Relaxed structures: amorphous SiO2/HfO2 with an oxide layer of 50% Ta and 50% Tm

Each slab has the added oxide between SiO2 below and HfO2 above. Learned potentials melted, quenched and relaxed it. DFT then relaxed only its middle, for up to 12 steps.

A slab (Hf24O112Si24Ta4Tm4), relaxed in r2SCAN:
168
Lattice="10.5 0 0 0 10.5 0 0 0 29" pbc="T T F"
O 3.003 5.303 5.139
O 2.218 7.992 5.172
O 0.328 6.162 5.372
O 0.389 10.054 5.409
O 3.007 0.001 5.702
O 3.948 2.685 5.693
Si 1.937 6.441 5.677
O 8.006 0.011 5.83
O 5.602 4.932 5.919
O 9.13 8.247 5.898
Si 1.809 9.397 5.934
Si 4.059 4.326 5.985
O 8.254 5.712 6.137
Si 9.542 6.713 6.25
Si 9.46 9.825 6.193
Si 3.913 1.186 6.411
O 5.473 0.71 6.567
Si 6.841 5.403 6.916
Si 6.946 0.243 7.073
O 2.064 6.485 7.302
O 3.537 4.511 7.465
O 1.465 8.93 7.497
O 6.519 6.773 7.74
O 9.767 10.467 7.683
O 10.076 6.903 7.777
O 3.166 1.264 7.857
O 6.835 9.361 7.943
O 7.665 1.368 8.024
O 7.048 4.171 7.972
Si 1.074 7.456 8.137
Si 2.413 4.306 8.575
Si 9.141 1.09 8.699
O 0.897 4.62 8.784
Si 6.793 7.977 8.799
O 10.055 2.446 8.935
O 5.192 2.783 8.996
Si 3.815 1.969 9.203
Si 6.476 3.725 9.416
O 2.814 3.208 9.625
O 8.006 7.321 9.641
O 1.412 7.452 9.714
O 5.503 8.278 9.748
Si 10.265 3.81 9.802
O 9.065 4.86 9.766
O 8.969 0.354 10.139
O 6.455 5.181 10.156
O 3.751 0.811 10.266
O 7.287 2.814 10.483
Si 7.954 5.876 10.455
O 0.391 3.45 11.213
Si 1.809 7.863 11.294
Si 5.784 8.651 11.296
O 7.326 9.141 11.388
O 1.791 9.503 11.397
O 3.307 7.251 11.584
Si 8.393 10.384 11.587
Si 4.25 0.762 11.817
O 5.184 2.079 11.901
Si 6.79 2.443 12.014
O 8.252 6.08 11.966
O 4.944 9.829 11.96
O 5.737 7.32 12.187
O 7.569 1.076 12.305
O 0.883 7.213 12.401
O 9.342 9.695 12.649
O 0.563 1.191 12.68
O 4.34 4.988 12.672
Si 4.327 6.606 12.703
O 3.046 0.816 12.85
Si 0.354 2.868 12.786
Si 1.663 10.444 12.751
O 6.773 3.675 13.046
O 9.357 3.037 13.316
Tm 8.154 7.806 13.373
O 1.355 3.592 13.756
O 9.624 6.234 13.994
O 1.34 9.485 13.994
Hf 8.415 4.692 14.076
Ta 4.835 3.786 14.165
O 6.993 6.174 14.248
O 4.218 7.069 14.251
Hf 0.636 7.411 14.421
O 5.386 2.05 14.529
Tm 9.887 0.183 14.652
O 9.534 8.529 14.983
O 6.664 8.614 14.996
O 7.949 0.512 15.313
O 3.39 3.644 15.309
Ta 5.819 7.049 15.496
O 1.036 1.363 15.608
O 5.549 4.788 15.578
O 1.171 5.989 15.697
Tm 1.309 3.71 15.95
Hf 6.131 0.779 15.975
O 8.553 4.386 15.96
O 4.454 10.035 16.128
O 7.161 6.847 16.987
Tm 8.357 8.84 16.97
O 4.711 7.348 17.06
O 2.081 8.211 17.101
O 10.21 10.031 17.079
Hf 4.458 3.91 17.192
Ta 0.978 0.807 17.396
O 5.781 2.291 17.384
O 2.654 2.517 17.493
O 9.611 7.113 17.541
Ta 3.716 9.052 17.507
O 10.312 2.245 17.645
O 2.881 5.211 17.57
O 6.804 10.346 17.567
Hf 0.96 6.586 17.692
Hf 8.48 5.297 17.802
O 10.481 4.729 18
O 2.671 0.071 18.235
O 6.181 4.771 18.175
Hf 6.237 6.968 18.96
O 8.334 3.636 19.109
O 7.556 8.566 19.073
O 4.842 8.909 19.053
Hf 6.464 2.908 19.332
O 4.323 3.567 19.295
Hf 2.981 1.931 19.391
Hf 10.293 3.099 19.427
Hf 6.471 10.118 19.496
Hf 2.946 5.211 19.565
O 0.996 1.284 19.693
O 7.874 6.136 19.685
O 1.423 6.473 19.671
O 7.71 1.217 19.822
O 1.664 3.691 19.762
O 4.863 1.138 19.855
O 4.601 6.284 19.912
O 2.891 2.537 21.508
O 6.388 2.538 21.505
O 9.889 2.54 21.505
O 2.891 7.785 21.492
O 6.395 7.789 21.491
O 9.898 7.786 21.489
O 2.893 0.01 21.696
O 6.391 0.012 21.7
O 9.894 0.012 21.693
O 2.894 5.256 21.691
O 6.393 5.259 21.684
O 9.893 5.258 21.689
Hf 1.143 1.126 21.987
Hf 4.642 1.127 21.992
Hf 8.143 1.127 21.989
Hf 1.144 6.373 21.972
Hf 4.643 6.375 21.97
Hf 8.143 6.376 21.97
Hf 2.893 3.791 23.09
Hf 6.392 3.794 23.085
Hf 9.891 3.792 23.087
Hf 2.892 9.034 23.08
Hf 6.393 9.036 23.081
Hf 9.895 9.035 23.077
O 1.143 7.737 23.448
O 4.646 7.742 23.443
O 8.145 7.743 23.443
O 1.138 2.493 23.462
O 4.644 2.496 23.465
O 8.14 2.498 23.461
O 1.143 4.935 23.505
O 4.644 4.94 23.506
O 8.14 4.941 23.504
O 1.143 10.179 23.509
O 4.639 10.183 23.515
O 8.146 10.184 23.51

A slab (Hf24O112Si24Ta4Tm4), relaxed in r2SCAN:
168
Lattice="10.5 0 0 0 10.5 0 0 0 29" pbc="T T F"
O 2.867 2.865 5.328
O 5.545 3.432 5.294
O 0.218 3.483 5.289
O 0.972 0.906 5.426
O 7.656 1.917 5.363
O 0.403 8.743 5.483
O 8.999 10.304 5.482
O 10.279 6.094 5.6
O 8.203 4.44 5.699
Si 1.363 2.436 5.816
Si 7.058 3.302 5.911
Si 9.795 4.607 6.05
O 2.228 7.192 6.012
Si 0.024 10.211 6.004
Si 7.805 0.562 6.228
Si 4.264 2.882 6.174
Si 0.621 7.326 6.223
O 6.435 10.212 6.223
O 4.045 9.175 6.473
O 4.459 1.349 6.702
Si 3.308 7.849 7.021
Si 5.028 10.358 7.006
O 4.31 6.599 7.311
O 1.403 2.57 7.438
O 4.238 3.925 7.431
O 6.815 3.069 7.482
O 0.079 10.281 7.642
O 10.083 4.404 7.661
O 8.265 0.832 7.773
O 2.075 5.135 7.843
O 0.199 7.421 7.808
Si 3.682 5.298 8.065
Si 1.043 3.939 8.238
O 2.537 8.238 8.41
O 5.268 10.115 8.585
Si 9.358 0.05 8.694
Si 0.84 8.31 8.972
Si 6.732 3.201 9.202
O 9.805 9.118 9.433
O 5.176 2.716 9.49
O 3.96 5.467 9.599
O 7.399 4.618 9.682
O 9.743 1.14 9.835
O 1.134 3.793 9.827
Si 5.226 9.505 10.084
O 4.178 8.296 10.241
O 1.205 7.798 10.459
O 7.259 2.281 10.601
Si 4.151 6.699 10.644
O 6.643 8.902 10.615
Si 4.522 1.911 10.743
O 2.946 2.181 10.778
O 4.782 0.336 10.915
O 5.67 6.411 11.048
Si 1.735 3.16 11.159
Si 8.023 5.122 11.19
Si 10.371 0.833 11.309
O 1.107 10.268 11.255
O 7.993 6.726 11.529
O 9.485 4.605 11.553
Si 6.608 7.589 11.642
O 3.055 6.434 11.71
O 0.529 2.255 11.819
Si 1.063 8.716 11.781
Si 6.757 2.752 12.103
O 5.088 2.563 12.177
O 7.071 4.31 12.3
O 9.27 0.43 12.384
O 10.125 8.396 12.441
O 2.092 4.053 12.477
O 5.87 8.044 12.992
O 2.103 8.481 13.034
Tm 10.41 3.991 13.319
O 7.244 1.919 13.407
Tm 2.507 6.339 13.604
Ta 9.508 9.559 13.811
O 0.845 0.216 14.135
Tm 3.413 3.127 14.087
O 7.803 9.09 14.091
O 4.192 5.082 14.201
O 0.485 5.817 14.203
Si 8.045 1.936 14.81
O 1.431 2.883 14.754
Hf 5.868 8.907 14.834
O 4.066 9.787 14.77
O 9.164 3.131 14.894
Hf 2.149 9.293 14.964
O 9.038 0.653 15.093
O 0.046 8.584 15.148
Hf 0.408 1.49 15.647
O 5.375 7.204 15.691
O 2.236 7.315 15.699
Ta 0.034 6.643 15.913
Ta 4.964 5.418 15.969
O 8.692 6.932 16.018
O 7.178 1.98 16.14
O 3.677 3.719 16.198
O 6.57 4.673 16.267
O 1.813 0.268 16.447
O 6.734 9.746 16.459
O 10.421 5.017 16.91
Tm 8.364 3.814 17.236
O 9.694 1.775 17.433
Hf 7.787 0.48 17.594
O 4.046 5.677 17.66
O 0.48 7.464 17.677
O 4.286 1.944 17.84
Hf 8.066 7.493 17.881
O 3.513 9.066 17.935
O 9.035 9.316 17.872
Ta 3.188 3.814 18.102
Hf 2.87 0.515 18.166
O 1.781 2.465 18.279
O 8.466 5.608 18.408
Hf 2.627 7.142 18.362
O 6.288 7.731 18.512
O 7.255 2.503 18.624
O 1.867 5.126 18.698
O 6.421 0.1 19.047
Hf 10.39 5.712 19.216
O 1.257 0.131 19.27
Hf 0.015 1.9 19.338
Hf 5.562 1.947 19.418
Hf 5.09 8.974 19.361
Hf 10.473 9.018 19.37
O 9.82 3.767 19.643
O 4.173 3.644 19.696
O 9.273 0.38 19.837
O 1.295 7.449 19.84
O 9.16 7.462 19.788
O 4.039 0.351 19.867
O 3.913 7.403 19.853
O 5.223 2.077 21.475
O 10.474 2.078 21.477
O 5.226 5.579 21.477
O 10.476 5.578 21.478
O 5.225 9.077 21.477
O 10.475 9.077 21.476
O 2.696 2.075 21.671
O 7.947 2.075 21.671
O 2.696 5.574 21.672
O 7.947 5.574 21.672
O 2.697 9.073 21.672
O 7.946 9.074 21.672
Hf 3.81 0.325 21.959
Hf 9.06 0.325 21.959
Hf 3.81 3.824 21.96
Hf 9.062 3.824 21.96
Hf 3.811 7.324 21.961
Hf 9.061 7.325 21.961
Hf 1.224 2.073 23.06
Hf 6.474 2.073 23.061
Hf 1.225 5.573 23.063
Hf 6.475 5.573 23.062
Hf 1.225 9.071 23.062
Hf 6.475 9.072 23.061
O 5.178 0.328 23.433
O 10.429 0.327 23.434
O 5.179 3.827 23.432
O 10.428 3.827 23.434
O 5.178 7.327 23.436
O 10.428 7.328 23.436
O 2.37 0.323 23.483
O 7.62 0.323 23.483
O 2.371 3.823 23.486
O 7.621 3.823 23.485
O 2.369 7.321 23.485
O 7.619 7.322 23.484

A slab (Hf24O112Si24Ta4Tm4), relaxed in r2SCAN:
168
Lattice="10.5 0 0 0 10.5 0 0 0 29" pbc="T T F"
O 1.528 5.65 5.029
O 10.086 7.745 5.128
O 2.357 2.89 5.231
O 7.409 8.107 5.217
O 4.692 8.739 5.17
O 2.846 0.21 5.278
O 0.362 1.265 5.304
O 2.122 8.178 5.649
O 3.949 4.829 5.654
Si 0.961 7.053 5.711
O 8.904 10.155 5.698
Si 1.901 1.433 5.792
Si 2.369 4.428 5.784
Si 8.849 8.543 5.85
O 8.444 2.309 5.93
O 6.804 4.389 5.943
Si 3.306 9.261 5.876
Si 5.981 8.136 5.98
Si 9.491 1.085 6.15
Si 5.364 5.053 6.424
O 5.612 6.641 6.464
Si 8.04 3.655 6.753
O 9.398 4.539 7.005
O 1.598 4.3 7.24
O 0.579 6.617 7.228
O 6.166 9.104 7.288
O 1.927 1.31 7.425
O 8.875 8.168 7.424
O 3.611 9.394 7.476
O 9.86 1.13 7.737
Si 0.256 5.11 7.743
O 5.057 4.369 7.855
O 7.438 3.297 8.23
Si 4.966 9.235 8.367
Si 0.757 1.27 8.542
Si 5.968 3.524 8.852
O 5.121 2.198 9.044
Si 9.121 8.178 9.009
O 4.561 7.856 9.245
O 0.21 5.187 9.331
O 0.908 10.42 9.354
O 0.161 7.874 9.489
O 5.446 10.259 9.499
O 0.767 2.531 9.646
O 8.251 6.949 9.703
O 8.613 9.474 9.884
Si 4.821 1.097 10.175
O 6.144 4.357 10.196
Si 0.698 6.488 10.175
O 2.306 6.529 10.31
O 3.309 0.927 10.541
Si 3.755 7.361 10.593
Tm 1.829 10.099 11.112
Si 0.511 2.869 11.211
Si 8.541 6.646 11.275
O 4.801 6.323 11.379
O 10.133 6.357 11.441
O 5.701 1.597 11.483
Si 5.92 5.164 11.54
O 3.27 8.583 11.485
Si 8.782 9.553 11.492
O 9.501 2.751 11.715
O 1.192 4.236 11.894
O 7.415 5.725 11.943
O 10.227 9.974 12.034
O 8.33 8.059 12.134
O 1.229 1.642 12.175
O 7.786 10.429 12.44
Si 5.245 2.481 12.743
O 5.584 4.067 12.692
O 3.65 2.373 12.899
Tm 9.401 1.279 13.185
Si 1.175 4.819 13.431
Ta 2.106 1.924 13.92
O 2.699 5.215 13.882
O 0.064 5.87 13.939
Tm 7.129 8.908 13.921
O 5.999 1.853 14.067
O 0.925 3.465 14.359
O 0.506 1.054 14.622
O 5.248 8.36 14.753
O 3.043 0.62 14.933
O 8.519 2.277 15.045
O 7.408 6.878 14.955
Si 3.3 4.78 15.343
O 3.363 3.08 15.432
Hf 9.293 6.307 15.38
O 7.809 10.251 15.415
O 4.731 5.531 15.587
Ta 6.869 1.525 15.688
Ta 5.654 7.201 16.059
Tm 10.351 2.47 16.187
O 9.681 8.001 16.198
O 5.28 0.46 16.339
O 9.451 4.663 16.463
O 2.19 5.112 16.46
Ta 3.478 1.375 16.632
O 6.3 2.925 16.852
O 1.678 1.275 17.156
O 6.934 8.333 17.162
O 9.621 0.872 17.377
O 4.485 7.866 17.448
Hf 8.897 9.437 17.367
O 7.266 0.247 18.074
O 7.383 5.683 18.053
O 3.839 0.206 18.218
O 3.487 2.823 18.188
O 4.197 5.322 18.241
Hf 5.567 9.596 18.179
O 0.455 3.28 18.426
Hf 5.912 4.24 18.421
Hf 2.165 4.554 18.359
O 0.546 6.017 18.413
Hf 9.38 4.683 18.485
O 0.349 9.408 18.546
O 8.09 3.24 18.935
Hf 0.489 0.825 18.964
O 8.829 8.246 19.115
Hf 4.008 6.904 19.572
Hf 0.444 7.602 19.605
O 2.36 7.988 19.639
Hf 7.458 1.526 19.663
Hf 4.008 1.553 19.733
O 5.686 2.801 19.746
Hf 7.373 6.999 19.668
O 5.695 8.188 19.692
O 5.664 0.321 20.076
O 9.243 0.66 20.1
O 2.173 0.762 20.129
O 2.484 5.402 20.132
O 5.804 5.614 20.148
O 9.114 5.823 20.147
O 0.473 1.663 21.771
O 3.974 1.662 21.773
O 7.476 1.665 21.773
O 0.476 6.911 21.771
O 3.975 6.912 21.768
O 7.474 6.914 21.77
O 0.478 4.386 21.967
O 3.977 4.385 21.968
O 7.476 4.387 21.966
O 0.481 9.637 21.969
O 3.977 9.635 21.968
O 7.476 9.637 21.967
Hf 2.229 0.251 22.258
Hf 5.727 0.251 22.258
Hf 9.229 0.25 22.256
Hf 2.227 5.5 22.255
Hf 5.727 5.501 22.254
Hf 9.227 5.501 22.253
Hf 0.477 2.914 23.356
Hf 3.977 2.915 23.357
Hf 7.477 2.915 23.356
Hf 0.478 8.164 23.355
Hf 3.977 8.163 23.355
Hf 7.476 8.165 23.355
O 2.225 1.622 23.728
O 5.727 1.622 23.728
O 9.227 1.618 23.728
O 2.229 6.872 23.725
O 5.725 6.871 23.725
O 9.226 6.869 23.725
O 2.227 4.063 23.785
O 5.728 4.063 23.782
O 9.227 4.06 23.778
O 2.228 9.312 23.787
O 5.727 9.312 23.783
O 9.227 9.309 23.779

A slab (Hf24O112Si24Ta4Tm4), relaxed in r2SCAN:
168
Lattice="10.5 0 0 0 10.5 0 0 0 29" pbc="T T F"
O 2.196 9.582 5.168
O 3.457 1.497 5.307
O 4.907 9.695 5.326
O 2.229 6.995 5.453
O 3.56 4.339 5.55
O 10.252 8.343 5.683
Si 3.481 10.419 5.738
Si 1.383 8.343 5.887
O 7.583 8.795 5.938
Si 3.714 2.834 6.237
Si 2.72 5.62 6.217
O 10.402 2.577 6.448
Si 6.082 9.27 6.403
O 9.355 0.16 6.523
O 1.267 4.969 6.537
Si 9.071 9.065 6.594
O 5.261 2.635 6.757
O 6.335 0.138 7.218
Si 0.986 3.529 7.211
Si 9.438 1.567 7.304
O 2.467 2.821 7.334
O 5.471 8.047 7.267
O 3.37 10.364 7.378
O 7.912 2.169 7.457
O 3.667 6.087 7.463
O 1.453 8.596 7.493
Si 6.341 1.71 7.573
O 9.073 8.654 8.182
Si 4.519 7.212 8.275
Si 2.511 9.425 8.396
O 0.241 3.894 8.585
O 10.253 1.353 8.698
O 9.43 6.233 8.923
O 3.45 8.221 8.986
O 5.922 1.586 9.156
O 1.916 0.008 9.407
O 5.224 6.287 9.392
Si 8.786 7.627 9.353
Si 10.319 5.084 9.672
O 7.229 7.731 9.753
Si 0.637 0.834 9.97
O 7.136 3.265 10.482
O 1.025 5.912 10.452
Si 6.522 1.79 10.642
Si 6.21 6.774 10.561
O 9.554 7.915 10.705
O 0.91 2.109 10.946
O 9.408 4.478 10.862
O 0.082 10.215 10.993
O 7.752 0.785 11.125
O 7.038 5.659 11.348
O 2.726 7.861 11.255
Si 7.91 4.277 11.452
Si 1.64 6.779 11.685
O 5.298 7.563 11.661
O 3.981 10.021 11.685
O 5.437 1.692 11.836
Si 10.142 8.902 11.783
Si 3.96 8.478 12.076
O 2.96 1.803 12.447
Si 1.424 2.209 12.5
Si 7.798 10.462 12.534
Si 4.257 0.852 12.611
O 0.642 7.842 12.58
O 2.471 5.819 12.656
O 6.524 9.564 12.697
O 9.043 9.42 12.806
O 7.924 3.665 12.923
O 1.302 3.65 13.208
O 0.495 1.279 13.488
O 4.027 8.265 13.694
O 7.99 0.927 13.848
Tm 6.185 7.88 13.838
Si 1.907 4.968 13.918
O 7.753 6.508 13.934
O 4.426 0.512 14.153
Hf 7.85 2.877 14.725
O 0.859 5.831 14.695
O 3.307 4.692 14.824
O 1.709 9.837 15.064
Tm 0.64 7.87 15.199
Ta 0.596 0.837 15.338
O 6.292 4.197 15.36
O 8.937 4.368 15.469
O 6.495 9.254 15.507
O 9.605 9.806 15.515
Ta 7.921 5.871 15.639
Tm 3.8 9.53 15.574
Ta 7.833 0.014 15.721
O 6.636 1.602 15.78
O 9.35 1.816 15.886
O 1.96 1.982 15.882
O 5.823 6.588 15.902
Ta 4.683 4.909 16.036
O 9.274 7.105 16.114
O 2.559 7.629 16.115
O 4.367 3.51 17.387
O 4.009 0.689 17.521
O 7.863 0.463 17.617
O 0.621 0.651 17.581
O 4.155 5.944 17.665
O 7.626 5.864 17.69
Tm 5.938 1.901 17.825
O 0.699 6.001 17.849
O 0.592 8.469 17.785
O 4.343 8.561 17.761
Hf 2.32 1.881 17.923
O 7.77 3.137 17.875
O 0.634 3.185 17.941
Hf 2.359 7.207 18.04
O 7.666 8.365 17.954
Hf 9.451 1.989 18.108
Hf 5.943 7.247 18.129
Hf 9.456 7.154 18.185
Hf 7.649 4.5 19.344
Hf 0.7 4.611 19.34
Hf 0.648 9.837 19.292
Hf 4.167 9.901 19.28
O 5.94 0.42 19.391
Hf 4.194 4.555 19.359
Hf 7.674 9.806 19.367
O 2.36 0.482 19.453
O 9.434 0.498 19.545
O 5.908 5.755 19.51
O 2.608 3.147 19.628
O 2.501 5.694 19.563
O 9.381 5.681 19.57
O 5.868 3.217 19.744
O 2.442 8.471 19.701
O 9.416 3.196 19.823
O 5.904 8.439 19.81
O 9.458 8.459 19.802
O 0.687 9.587 21.434
O 4.183 9.586 21.434
O 7.685 9.587 21.436
O 0.687 4.339 21.452
O 4.186 4.338 21.454
O 7.688 4.34 21.453
O 0.688 1.816 21.643
O 4.191 1.813 21.643
O 7.69 1.816 21.644
O 0.687 7.061 21.635
O 4.188 7.061 21.637
O 7.688 7.061 21.636
Hf 2.44 2.93 21.939
Hf 5.939 2.93 21.939
Hf 9.438 2.932 21.939
Hf 2.438 8.178 21.919
Hf 5.938 8.178 21.919
Hf 9.438 8.177 21.919
Hf 0.689 0.341 23.022
Hf 4.189 0.34 23.022
Hf 7.69 0.341 23.023
Hf 0.687 5.597 23.032
Hf 4.187 5.598 23.033
Hf 7.687 5.598 23.033
O 2.436 4.306 23.407
O 5.938 4.306 23.407
O 9.436 4.306 23.408
O 2.439 9.553 23.387
O 5.936 9.552 23.386
O 9.441 9.55 23.387
O 2.439 1.491 23.458
O 5.941 1.49 23.461
O 9.439 1.49 23.461
O 2.437 6.747 23.452
O 5.938 6.748 23.454
O 9.437 6.747 23.454

A slab (Hf24O112Si24Ta4Tm4), relaxed in r2SCAN:
168
Lattice="10.5 0 0 0 10.5 0 0 0 30" pbc="T T F"
O 2.8 1.732 5.415
O 3.78 4.45 5.508
O 2.109 9.531 5.648
O 5.702 6.305 5.763
O 2.849 6.98 5.84
Si 3.501 2.99 6.198
Si 4.111 5.93 6.159
O 8.087 7.658 6.234
Si 2.239 0.499 6.346
O 0.204 7.961 6.546
Si 1.842 8.138 6.489
O 8.111 5.045 6.636
Si 7.133 6.383 6.636
O 4.866 2.257 6.688
O 0.777 1.049 6.773
O 9.102 10.183 6.751
Si 9.228 8.556 7.003
O 8.94 2.442 7.061
Si 9.775 1.052 7.36
O 2.535 3.349 7.462
O 3.264 0.193 7.627
Si 8.142 3.76 7.661
O 4.159 5.885 7.783
O 6.579 3.515 7.939
O 2.259 8.384 8.058
Si 5.511 2.351 8.162
O 6.653 6.576 8.178
O 4.837 8.443 8.192
Si 3.508 9.333 8.521
Si 5.133 6.892 8.626
O 8.918 8.432 8.594
O 6.283 1.079 8.808
O 9.939 0.973 8.98
Si 2.794 3.078 9.031
O 4.367 2.756 9.231
O 8.663 4.085 9.172
O 1.852 1.804 9.547
O 2.622 4.523 9.813
Si 0.58 0.836 10.105
Si 9.167 9.059 10.078
O 3.227 9.473 10.107
O 5.128 6.64 10.186
Si 6.94 0.851 10.294
O 0.196 9.654 10.278
O 7.987 10.15 10.264
Si 8.143 3.738 10.663
O 7.705 2.187 10.793
O 6.753 4.539 10.941
Si 2.783 5.368 11.211
O 2.575 7.017 11.215
O 8.768 7.941 11.245
O 5.745 0.446 11.328
Si 5.694 5.677 11.364
Si 2.944 8.625 11.511
O 0.332 1.388 11.567
O 9.353 4.099 11.702
O 4.269 5.087 11.908
O 1.627 4.622 12.062
O 4.443 8.703 12.199
O 6.574 6.623 12.333
Si 7.708 7.767 12.475
O 1.941 9.433 12.477
Si 5.535 9.848 12.502
Si 0.177 4.321 12.66
O 6.965 9.16 12.789
Tm 0.99 0.628 13.312
O 2.886 1.776 13.442
O 10.386 5.729 13.437
O 0.249 3.113 13.749
O 5.112 0.121 13.881
O 8.452 7.404 13.874
O 8.928 0.985 14.022
Si 9.421 6.335 14.55
Ta 4.039 1.407 14.746
O 5.551 2.69 15.05
Tm 9.215 2.925 15.098
Si 8.761 0.089 15.327
O 8.806 5.036 15.38
O 10.2 9.861 15.479
O 2.678 0.269 15.634
O 10.215 7.072 15.773
O 7.526 9.575 15.797
O 3.304 2.91 16.091
O 5.082 5.444 16.085
O 8.585 1.299 16.475
Ta 5.091 3.705 16.586
O 2.26 8.256 16.64
O 5.003 0.438 16.769
O 0.041 3.121 16.927
O 4.715 8.502 17.028
Hf 0.287 8.674 16.995
O 1.752 5.184 17.05
Tm 10.142 5.358 17.195
Tm 3.507 6.484 17.151
Ta 6.288 9.611 17.22
Ta 3.188 9.925 17.272
Hf 1.988 3.223 17.61
O 6.422 3.182 17.852
O 3.031 1.399 18.166
O 3.861 4.335 18.162
O 1.484 9.866 18.257
O 9.579 9.926 18.311
O 10.393 7.221 18.36
Hf 8.87 1.306 18.455
O 6.989 0.426 18.584
O 6.918 8.426 18.661
O 7.319 5.478 18.791
O 0.073 4.773 19.242
O 3.931 9.772 19.209
O 3.657 6.726 19.321
O 0.176 1.596 19.387
Hf 6.735 3.83 19.735
O 8.534 2.901 19.841
O 2.174 3.179 19.9
Hf 3.678 1.33 20.029
Hf 0.323 10.001 20.055
O 4.86 3.006 20.197
Hf 3.612 4.752 20.171
Hf 7.232 6.861 20.157
Hf 0.075 6.708 20.253
Hf 7.072 9.773 20.32
Hf 0.063 3.306 20.449
O 8.86 8.113 20.462
O 1.471 8.291 20.453
Hf 3.655 8.323 20.511
O 8.853 0.279 20.724
O 5.46 0.437 20.847
O 5.587 5.432 20.758
O 5.673 8.145 20.806
O 2 0.462 20.855
O 8.878 5.636 20.901
O 1.851 5.651 20.892
O 0.158 4.273 22.435
O 3.658 4.272 22.432
O 7.158 4.271 22.434
O 0.157 9.522 22.432
O 3.659 9.52 22.432
O 7.158 9.521 22.433
O 0.158 1.549 22.629
O 3.659 1.548 22.628
O 7.159 1.548 22.63
O 0.16 6.8 22.626
O 3.659 6.798 22.63
O 7.16 6.798 22.629
Hf 1.907 0.436 22.914
Hf 5.409 0.435 22.917
Hf 8.907 0.437 22.917
Hf 1.908 5.686 22.917
Hf 5.408 5.686 22.917
Hf 8.909 5.685 22.917
Hf 0.159 3.022 24.018
Hf 3.659 3.022 24.015
Hf 7.158 3.023 24.018
Hf 0.159 8.271 24.015
Hf 3.659 8.272 24.017
Hf 7.16 8.271 24.017
O 1.908 1.875 24.44
O 5.408 1.875 24.441
O 8.909 1.877 24.442
O 1.911 4.316 24.389
O 5.404 4.316 24.39
O 8.905 4.318 24.392
O 1.907 7.125 24.442
O 5.409 7.125 24.442
O 8.911 7.125 24.442
O 1.907 9.566 24.388
O 5.408 9.566 24.39
O 8.907 9.566 24.39
